Relaxed structures: P63mc AlN(10-10) on I4/mmm Sr4P2O(001)

3 cells of AlN(10-10) on 2 of Sr4P2O(001), with [0001] along [010]; the film is strained by +3.1% and −3.5% in the plane and +0.1% along its normal. The learned potential PET-MAD placed the film on the substrate, for up to three pairs of terminations. DFT then relaxed up to 6 Å on each side of the interface, with the rest of the substrate held and the rest of the film rigid, and the same atoms of each slab alone.

The interface (42 Al, 42 N, 6 O, 12 P and 24 Sr atoms), relaxed in r2SCAN+rVV10:
126
Lattice="4.796 0 0 0 9.592 0 0 0 53.76" pbc="T T F"
Sr 0.003 0.01 6.699
Sr 0.003 4.805 6.699
P 2.391 2.393 7.266
P 2.391 7.189 7.266
O 4.795 4.795 9.292
O 4.795 9.591 9.292
Sr 2.397 0 9.409
Sr 4.793 2.398 9.412
Sr 2.397 4.796 9.409
Sr 4.793 7.194 9.412
P 2.398 2.398 11.62
P 2.398 7.194 11.62
Sr 0 0 12.256
Sr 0 4.796 12.256
Sr 2.398 2.398 14.648
Sr 2.398 7.194 14.648
P 0 0 15.284
P 0 4.796 15.284
Sr 2.398 0 17.439
Sr 0 2.398 17.439
O 2.398 2.398 17.439
Sr 2.398 4.796 17.439
Sr 0 7.194 17.439
O 2.398 7.194 17.439
P 0 0 19.593
P 0 4.796 19.593
Sr 2.398 2.398 20.229
Sr 2.398 7.194 20.229
Sr 0 0 22.621
Sr 0 4.796 22.621
P 2.398 2.398 23.258
P 2.398 7.194 23.258
Sr 0.004 2.397 25.224
O 4.795 0.004 25.327
O 4.795 4.791 25.339
Sr 2.397 4.858 25.391
Sr 2.397 9.533 25.387
Sr 0.018 7.195 25.575
P 2.397 2.395 27.456
P 2.468 7.209 27.717
Sr 4.728 0.345 28.073
Sr 4.728 4.431 28.072
Al 2.159 2.384 29.995
N 0.302 2.384 30.099
N 0.333 5.553 30.198
Al 2.154 5.676 30.185
Al 2.155 8.68 30.169
N 0.333 8.806 30.197
N 2.728 0.769 30.881
N 2.729 3.997 30.885
Al 4.619 0.817 31.024
Al 4.62 3.948 31.025
Al 4.617 7.181 30.969
N 2.745 7.18 31.065
N 0.327 0.795 32.827
Al 2.205 0.786 32.756
N 0.327 3.972 32.828
Al 2.205 3.979 32.76
N 0.325 7.18 32.826
Al 2.197 7.18 32.845
N 2.724 2.383 33.642
Al 4.607 2.383 33.687
N 2.724 5.563 33.668
Al 4.607 5.582 33.675
N 2.724 8.796 33.668
Al 4.607 8.778 33.675
N 0.326 2.383 35.488
Al 2.208 2.383 35.48
N 0.326 5.581 35.488
Al 2.208 5.581 35.48
N 0.326 8.778 35.488
Al 2.208 8.778 35.48
N 2.723 0.785 36.357
Al 4.605 0.785 36.365
N 2.723 3.982 36.357
Al 4.605 3.982 36.365
N 2.723 7.18 36.357
Al 4.605 7.18 36.365
N 0.326 0.785 38.177
Al 2.208 0.785 38.169
N 0.326 3.982 38.177
Al 2.208 3.982 38.169
N 0.326 7.179 38.177
Al 2.208 7.179 38.169
N 2.723 2.384 39.046
N 2.723 5.581 39.046
N 2.723 8.778 39.046
Al 4.605 2.384 39.054
Al 4.605 5.581 39.054
Al 4.605 8.778 39.054
N 0.326 2.383 40.866
Al 2.208 2.383 40.858
N 0.326 5.581 40.866
Al 2.208 5.581 40.858
N 0.326 8.778 40.866
Al 2.208 8.778 40.858
N 2.723 0.785 41.735
Al 4.605 0.785 41.743
N 2.723 3.982 41.735
Al 4.605 3.982 41.743
N 2.723 7.18 41.735
Al 4.605 7.18 41.743
N 0.331 0.784 43.556
Al 2.219 0.785 43.554
N 0.331 3.981 43.556
Al 2.219 3.983 43.554
N 0.331 7.178 43.556
Al 2.219 7.18 43.554
N 2.724 2.384 44.42
Al 4.597 2.383 44.389
N 2.724 5.581 44.42
Al 4.597 5.58 44.389
N 2.724 8.778 44.42
Al 4.597 8.777 44.389
N 0.349 2.382 46.241
N 0.349 5.58 46.241
N 0.349 8.777 46.241
Al 2.232 2.383 46.305
Al 2.232 5.581 46.305
Al 2.232 8.778 46.305
Al 4.498 0.784 46.874
Al 4.498 3.981 46.874
Al 4.498 7.178 46.874
N 2.739 0.785 47.067
N 2.739 3.982 47.067
N 2.739 7.18 47.067

The strained slab of P63mc AlN(10-10) alone (42 Al and 42 N atoms), relaxed in r2SCAN+rVV10:
84
Lattice="4.796 0 0 0 9.592 0 0 0 30.24" pbc="T T F"
N 0.347 2.383 6.665
N 0.348 5.58 6.665
N 0.347 8.778 6.665
Al 2.106 2.383 6.854
Al 2.106 5.58 6.854
Al 2.106 8.778 6.854
Al 4.636 0.784 7.422
Al 4.635 3.982 7.422
Al 4.635 7.179 7.422
N 2.755 0.784 7.494
N 2.754 3.982 7.494
N 2.754 7.179 7.494
N 0.331 0.784 9.311
Al 2.203 0.785 9.338
N 0.331 3.982 9.311
Al 2.203 3.981 9.338
N 0.332 7.179 9.311
Al 2.204 7.179 9.338
N 2.734 2.383 10.175
Al 4.621 2.383 10.171
N 2.733 5.58 10.175
Al 4.621 5.581 10.171
N 2.733 8.778 10.175
Al 4.621 8.777 10.171
N 0.33 2.383 11.997
Al 2.212 2.383 11.989
N 0.33 5.581 11.997
Al 2.212 5.581 11.989
N 0.33 8.778 11.997
Al 2.212 8.778 11.989
N 2.728 0.785 12.865
Al 4.61 0.785 12.873
N 2.728 3.982 12.865
Al 4.61 3.982 12.873
N 2.728 7.179 12.865
Al 4.61 7.179 12.873
N 0.33 0.785 14.686
Al 2.212 0.785 14.678
N 0.33 3.982 14.686
Al 2.212 3.982 14.678
N 0.33 7.179 14.686
Al 2.212 7.179 14.678
N 2.728 2.383 15.554
Al 4.61 2.383 15.562
N 2.728 5.581 15.554
Al 4.61 5.581 15.562
N 2.728 8.778 15.554
Al 4.61 8.778 15.562
N 0.33 2.383 17.375
Al 2.212 2.383 17.367
N 0.33 5.581 17.375
Al 2.212 5.581 17.367
N 0.33 8.778 17.375
Al 2.212 8.778 17.367
N 2.728 0.785 18.243
N 2.728 3.982 18.243
N 2.728 7.179 18.243
Al 4.61 0.785 18.251
Al 4.61 3.982 18.251
Al 4.61 7.179 18.251
N 0.335 0.784 20.065
Al 2.223 0.785 20.063
N 0.335 3.981 20.065
Al 2.223 3.982 20.063
N 0.335 7.178 20.065
Al 2.223 7.18 20.063
N 2.728 2.384 20.928
Al 4.601 2.382 20.897
N 2.728 5.581 20.928
Al 4.601 5.58 20.897
N 2.728 8.778 20.928
Al 4.601 8.777 20.897
N 0.354 2.382 22.75
N 0.354 5.58 22.75
N 0.354 8.777 22.75
Al 2.237 2.383 22.814
Al 2.237 5.58 22.814
Al 2.237 8.778 22.814
Al 4.503 0.784 23.382
Al 4.503 3.981 23.382
Al 4.503 7.178 23.382
N 2.744 0.785 23.576
N 2.744 3.982 23.576
N 2.744 7.179 23.576
